Relaxed structures from a DFT study of the intrinsic stacking fault on (111) in a random fcc Au0.917Ni0.083 alloy

They can include metastable forms and reference structures, such as a clean host or a free molecule. Learned potentials proposed many of the starting structures, and made any amorphous part.

The alloy (Au66Ni6), relaxed in r2SCAN:
72
Lattice="8.6567 -4.998 0 0 9.9959 0 -1.4428 0.833 14.1874" pbc="T T T"
Au 5.838 -3.339 1.136
Au 7.227 -0.822 1.149
Au -0.048 1.662 1.139
Au 4.372 4.21 1.141
Au 1.405 -0.792 1.152
Au 4.362 -0.77 1.218
Au 2.873 1.711 1.179
Au 1.424 4.235 1.205
Ni 7.217 4.177 1.203
Au 2.904 6.708 1.17
Au 5.843 1.796 1.285
Au -0.055 6.795 1.278
Au 1.391 2.509 3.549
Au 5.831 4.895 3.466
Au -0.068 9.891 3.467
Au 4.376 -2.494 3.56
Au 7.205 -2.478 3.551
Au 2.887 0.002 3.56
Au 5.837 0.117 3.645
Au 4.318 2.499 3.558
Ni 7.215 2.502 3.569
Au 2.886 5.001 3.551
Au -0.064 5.125 3.627
Au 1.461 7.507 3.569
Au 5.831 3.198 5.829
Au -0.06 8.211 5.84
Au 1.387 0.801 5.868
Ni 7.219 0.838 5.91
Au 2.87 3.299 5.93
Au -0.049 3.401 5.923
Au 4.363 5.78 5.879
Au 7.199 5.812 5.88
Au 2.924 -1.674 5.959
Au 5.782 -1.598 5.971
Au 4.336 0.781 5.972
Au 1.431 5.814 5.955
Au 5.756 1.586 8.223
Au 4.337 4.142 8.249
Au 7.208 4.14 8.239
Au 1.471 9.129 8.242
Au 5.757 -3.274 8.272
Ni 4.335 -0.846 8.288
Au 7.19 -0.806 8.293
Au 2.897 1.599 8.272
Au -0.011 1.651 8.253
Au 1.415 4.169 8.337
Au -0.036 6.609 8.251
Au 2.942 6.708 8.28
Au 4.364 -2.468 10.634
Au 2.907 -0.036 10.566
Au 5.787 -0.043 10.615
Au 7.226 2.417 10.612
Au 1.41 2.541 10.637
Au 4.339 2.49 10.637
Ni -0.015 4.989 10.605
Au 2.853 5.001 10.632
Au 5.781 4.98 10.614
Au 1.397 7.424 10.61
Au -0.003 9.985 10.616
Au 7.224 -2.442 10.669
Au 7.201 0.774 12.942
Au 1.403 5.799 12.939
Au 7.157 -4.115 13.019
Au 2.953 -1.669 12.981
Ni 5.764 -1.651 12.973
Au 1.451 0.826 12.976
Au 4.37 0.779 12.991
Au 2.904 3.305 13.009
Au -0.066 3.362 12.967
Au 4.379 5.87 13.006
Au 0 8.322 12.994
Au 5.785 3.361 13.064

The alloy (Au66Ni6), relaxed in r2SCAN:
72
Lattice="8.6567 -4.998 0 0 9.9959 0 0 -1.666 14.1868" pbc="T T T"
Au 7.242 -4.159 1.135
Au 5.801 -1.712 1.109
Au 2.823 -1.674 1.173
Au 8.634 -1.663 1.173
Au 1.43 0.782 1.176
Au 4.359 0.816 1.158
Au 7.281 0.864 1.201
Au 2.882 3.303 1.159
Au 5.869 3.355 1.176
Au 1.378 5.84 1.195
Au 4.3 5.809 1.153
Ni 0.007 8.349 1.159
Au 8.644 -5.008 3.494
Au 4.343 -2.462 3.54
Au 5.815 0.02 3.52
Au 4.325 2.531 3.542
Au 7.267 2.472 3.512
Au 2.853 5.041 3.538
Au 1.382 7.473 3.501
Au 7.283 -2.373 3.631
Au 2.872 0.045 3.562
Au 1.377 2.642 3.615
Ni 0.003 5.002 3.572
Au 5.788 5.049 3.566
Au 7.276 0.716 5.838
Au 2.842 -1.679 5.892
Au 4.322 0.817 5.93
Au 1.39 0.913 5.914
Ni 0.004 3.347 5.911
Au 2.866 3.331 5.946
Au 5.793 3.302 5.9
Au 8.643 3.34 5.915
Au 1.384 5.734 5.851
Au 7.226 -4.084 5.965
Au 5.786 -1.704 5.962
Au 4.358 5.841 5.957
Au 7.202 -0.905 8.224
Ni 5.776 -3.335 8.289
Au 8.637 -3.301 8.29
Au 4.347 -0.89 8.272
Au 1.432 -0.836 8.271
Au 8.651 1.646 8.257
Au 2.857 1.681 8.336
Au 5.779 1.651 8.255
Au 1.407 4.118 8.258
Au 4.372 4.219 8.282
Au 7.194 4.239 8.278
Au 2.91 6.638 8.252
Au 4.35 -2.526 10.562
Au 7.23 -2.541 10.605
Au 2.852 0.049 10.638
Au 5.783 -0.002 10.641
Ni 1.429 2.488 10.617
Au 4.285 2.51 10.634
Au 7.221 2.491 10.618
Au 0.016 4.915 10.628
Au 2.829 4.934 10.63
Au 5.801 5.039 10.628
Au 1.442 7.483 10.635
Au 0.005 0.055 10.684
Au 8.645 -1.764 12.928
Au 2.828 3.309 12.946
Ni 7.215 -4.179 12.973
Au 2.917 -1.66 12.961
Au 5.832 -1.735 12.974
Au 1.388 0.838 12.973
Au 4.366 0.838 13.002
Au 7.259 0.838 13.035
Au 5.794 3.4 12.965
Au 8.636 3.354 13.019
Au 1.41 5.848 13.047
Au 4.359 5.827 12.962

The alloy (Au66Ni6), relaxed in r2SCAN:
72
Lattice="8.6567 -4.998 0 0 9.9959 0 1.4428 0.833 14.1927" pbc="T T T"
Au 5.804 -1.68 1.1
Au 8.619 -1.664 1.093
Au 1.422 0.788 1.148
Au 5.789 3.38 1.139
Au 7.226 5.828 1.121
Au 2.864 8.342 1.144
Au 4.355 0.846 1.158
Au 7.277 0.962 1.223
Ni 8.652 3.346 1.155
Au 2.827 3.353 1.167
Au 4.268 5.843 1.168
Au 1.366 5.934 1.243
Au 7.272 4.065 3.44
Au 1.369 9.077 3.434
Au 8.642 -3.309 3.524
Au 4.297 -0.863 3.523
Au 7.196 -0.799 3.492
Au 2.854 1.673 3.522
Ni 8.638 1.672 3.518
Au 4.316 4.158 3.526
Au 5.751 6.648 3.523
Au 5.804 1.659 3.553
Au 1.339 4.272 3.604
Au 2.758 6.641 3.637
Au 8.734 3.192 5.814
Au 1.436 0.798 5.894
Au 4.324 0.837 5.891
Au 7.343 0.797 5.857
Au 5.776 3.319 5.918
Au 2.841 3.397 5.917
Ni 1.454 5.822 5.919
Au 4.29 5.829 5.933
Au 7.226 5.773 5.875
Au 2.893 8.284 5.944
Au 5.837 -1.642 5.951
Au 8.668 -1.637 5.987
Au 5.832 1.591 8.241
Au 8.658 1.582 8.214
Au 8.65 -3.28 8.291
Au 4.388 -0.855 8.281
Ni 7.243 -0.839 8.295
Au 2.895 1.652 8.277
Au 7.229 4.148 8.258
Au 1.436 4.184 8.3
Au 4.32 4.17 8.33
Au 2.867 6.605 8.293
Au 5.827 6.715 8.278
Au 1.438 9.142 8.281
Au 7.247 -2.445 10.628
Au 2.891 -0.009 10.648
Au 5.81 -0.007 10.571
Au 8.689 -0.033 10.619
Au 7.231 2.504 10.635
Au 4.307 2.553 10.633
Ni 2.878 4.992 10.624
Au 5.722 5.02 10.64
Au 8.662 4.995 10.633
Au 1.463 7.424 10.639
Au 4.283 7.445 10.649
Au 1.453 2.557 10.684
Au 1.435 5.769 12.945
Ni 8.657 -1.664 12.976
Au 5.811 -1.65 12.969
Au 7.283 0.793 12.991
Au 1.421 0.87 13.022
Au 4.363 0.857 12.959
Au 2.838 3.359 12.958
Au 5.795 3.353 13.002
Au 8.692 3.359 13.043
Au 4.267 5.833 12.972
Au 7.227 5.919 12.966
Au 2.848 8.364 13.063

The alloy (Au66Ni6), relaxed in r2SCAN:
72
Lattice="8.6567 -4.998 0 0 9.9959 0 -1.4428 0.833 14.1887" pbc="T T T"
Au 7.238 -4.159 1.118
Au 5.828 -1.656 1.136
Au 2.878 -1.642 1.139
Au -0.028 3.347 1.122
Au 5.811 3.383 1.135
Au 4.299 5.844 1.144
Au 1.425 0.784 1.161
Au 4.355 0.853 1.156
Au 7.283 0.954 1.248
Au 2.835 3.362 1.179
Au 1.373 5.945 1.241
Ni 0.002 8.34 1.176
Au 7.28 4.07 3.44
Au 1.387 9.051 3.45
Au 5.804 -3.327 3.51
Au 4.344 -0.835 3.518
Au -0.003 1.679 3.504
Au 2.85 1.655 3.521
Au 5.772 1.673 3.529
Au 4.324 4.169 3.516
Ni -0.007 6.673 3.519
Au 2.894 6.666 3.535
Au 7.266 -0.709 3.599
Au 1.368 4.28 3.581
Au 7.258 2.351 5.821
Au 1.354 7.36 5.806
Au 4.325 -2.491 5.933
Au 7.263 -2.445 5.886
Au 2.885 -0.048 5.902
Au 1.415 2.548 5.888
Au 4.332 2.498 5.886
Ni -0.01 4.986 5.879
Au 2.842 4.987 5.928
Au 5.806 4.982 5.868
Au 0.008 9.957 5.858
Au 5.763 -0.049 5.98
Au 7.206 4.105 8.249
Au 1.497 9.117 8.242
Au 5.775 -3.267 8.275
Ni 4.347 -0.838 8.292
Au 7.218 -0.824 8.301
Au -0.006 1.607 8.269
Au 2.893 1.612 8.254
Au 5.706 1.602 8.29
Au 1.381 4.18 8.271
Au 4.313 4.173 8.279
Au -0.006 6.594 8.251
Au 2.94 6.737 8.28
Au 4.361 -2.451 10.631
Au 2.915 -0.012 10.567
Au 5.804 -0.047 10.641
Au 7.239 2.417 10.64
Au 1.404 2.561 10.626
Ni -0.009 4.991 10.63
Au 2.814 5.013 10.63
Au 5.778 4.986 10.632
Au 1.391 7.445 10.641
Au 0.001 9.979 10.642
Au 7.219 -2.452 10.694
Au 4.328 2.507 10.671
Au 7.197 -4.137 13.025
Ni 5.778 -1.663 12.997
Au 2.938 -1.644 12.97
Au 4.4 0.79 13.002
Au 7.21 0.77 12.957
Au 1.479 0.859 12.955
Au -0.048 3.356 12.968
Au 2.901 3.359 13.01
Au 1.384 5.835 12.967
Au 4.348 5.915 12.957
Au 5.816 3.351 13.05
Au -0.028 8.364 13.059

The alloy (Au66Ni6), relaxed in r2SCAN:
72
Lattice="8.6567 -4.998 0 0 9.9959 0 0 -1.666 14.1905" pbc="T T T"
Au 7.243 -4.168 1.135
Au 5.833 -1.66 1.145
Au 8.632 -1.655 1.132
Au 2.88 -1.645 1.144
Au 5.811 3.369 1.138
Au 1.423 0.778 1.167
Au 4.354 0.851 1.158
Au 2.841 3.355 1.176
Au 4.302 5.839 1.156
Au 1.377 5.941 1.239
Ni 0.004 8.339 1.171
Au 7.288 0.951 1.25
Au 1.379 -0.948 3.45
Au 7.279 4.062 3.442
Au 5.809 -3.329 3.526
Au 8.647 -3.318 3.525
Au 4.34 -0.838 3.522
Au 2.844 1.662 3.523
Au 5.771 1.665 3.535
Ni 8.654 1.67 3.522
Au 4.323 4.157 3.519
Au 2.899 6.665 3.537
Au 7.272 -0.724 3.597
Au 1.372 4.281 3.583
Au 7.275 2.375 5.81
Au 5.799 4.944 5.845
Au 1.38 7.39 5.797
Au 8.644 -5.007 5.867
Au 4.359 -2.508 5.931
Au 7.22 -2.427 5.928
Au 2.824 -0.025 5.857
Au 5.782 -0.048 5.934
Au 4.307 2.464 5.901
Au 1.389 2.564 5.893
Ni 0 5.01 5.852
Au 2.863 4.971 5.913
Au 7.143 -4.11 8.237
Au 2.904 -1.677 8.223
Ni 5.763 -1.69 8.247
Au 7.22 0.749 8.198
Au 5.767 3.298 8.236
Au 8.643 3.351 8.237
Au 1.393 5.818 8.186
Au 8.613 -1.661 8.27
Au 4.358 0.735 8.254
Au 1.405 0.864 8.301
Au 2.844 3.289 8.33
Au 4.333 5.843 8.258
Au 4.365 -2.457 10.553
Au 7.256 -2.514 10.627
Au 5.807 -0.04 10.588
Au 2.835 0.088 10.636
Ni 1.445 2.506 10.649
Au 4.287 2.5 10.64
Au 7.223 2.46 10.614
Au 2.876 4.979 10.644
Au 1.449 7.509 10.621
Au 8.639 -4.932 10.688
Au 0.071 4.935 10.651
Au 5.811 5.012 10.673
Ni 7.222 -4.17 13.025
Au 5.849 -1.708 13.007
Au 2.922 -1.643 12.962
Au 1.393 0.85 12.982
Au 4.364 0.843 12.996
Au 7.259 0.843 13.042
Au 0 3.264 12.966
Au 2.833 3.333 12.971
Au 5.794 3.401 12.985
Au 8.638 3.359 13.022
Au 4.389 5.857 12.989
Au 1.419 5.869 13.062

The alloy (Au66Ni6), relaxed in r2SCAN:
72
Lattice="8.6567 -4.998 0 0 9.9959 0 1.4428 0.833 14.1953" pbc="T T T"
Au 8.624 -1.654 1.13
Au 5.795 3.366 1.135
Au 7.224 5.833 1.133
Au 2.856 8.345 1.139
Au 5.817 -1.659 1.152
Au 1.409 0.786 1.173
Au 4.333 0.854 1.167
Au 2.818 3.344 1.176
Ni 8.651 3.321 1.189
Au 4.298 5.838 1.172
Au 1.363 5.932 1.245
Au 7.276 0.95 1.257
Au 7.27 4.058 3.437
Au 8.64 -3.315 3.525
Au 4.331 -0.841 3.521
Au 2.834 1.665 3.531
Au 5.761 1.661 3.541
Ni 8.652 1.663 3.534
Au 4.315 4.155 3.524
Au 2.886 6.663 3.544
Au 5.804 6.667 3.531
Au 1.371 9.041 3.451
Au 7.268 -0.724 3.605
Au 1.368 4.279 3.597
Au 2.833 -0.036 5.848
Au 7.276 2.368 5.805
Au 5.803 4.945 5.844
Au 1.383 7.379 5.822
Au 7.224 -2.431 5.938
Au 5.787 -0.052 5.94
Ni 8.657 0.006 5.88
Au 4.308 2.467 5.907
Au 1.392 2.565 5.903
Au 2.864 4.981 5.925
Au 8.643 4.98 5.852
Au 4.362 7.491 5.927
Ni 5.786 -1.675 8.239
Au 1.436 0.827 8.236
Au 4.357 0.764 8.237
Au 7.209 0.755 8.201
Au 5.789 3.319 8.222
Au 8.66 3.323 8.214
Au 1.415 5.785 8.238
Au 4.384 5.873 8.241
Au 7.217 5.895 8.236
Au 2.927 8.302 8.23
Au 8.63 -1.636 8.27
Au 2.863 3.348 8.311
Au 4.415 -0.86 10.556
Au 2.926 1.685 10.593
Au 5.818 1.692 10.609
Au 8.69 1.656 10.585
Ni 1.452 4.19 10.614
Au 4.286 4.192 10.627
Au 7.248 4.219 10.605
Au 2.86 6.614 10.616
Au 5.818 6.722 10.55
Au 1.48 9.177 10.616
Au 8.788 -3.189 10.712
Au 7.344 -0.822 10.657
Au 2.712 3.298 12.915
Au 1.368 5.709 12.926
Au 5.821 -1.653 12.985
Ni 8.633 -1.665 12.999
Au 4.325 0.843 12.965
Au 7.236 0.809 13.029
Au 8.673 3.318 13.038
Au 5.742 3.363 12.991
Au 4.287 5.84 13.018
Au 7.224 5.908 12.963
Au 2.851 8.313 13.038
Au 1.414 0.784 13.066
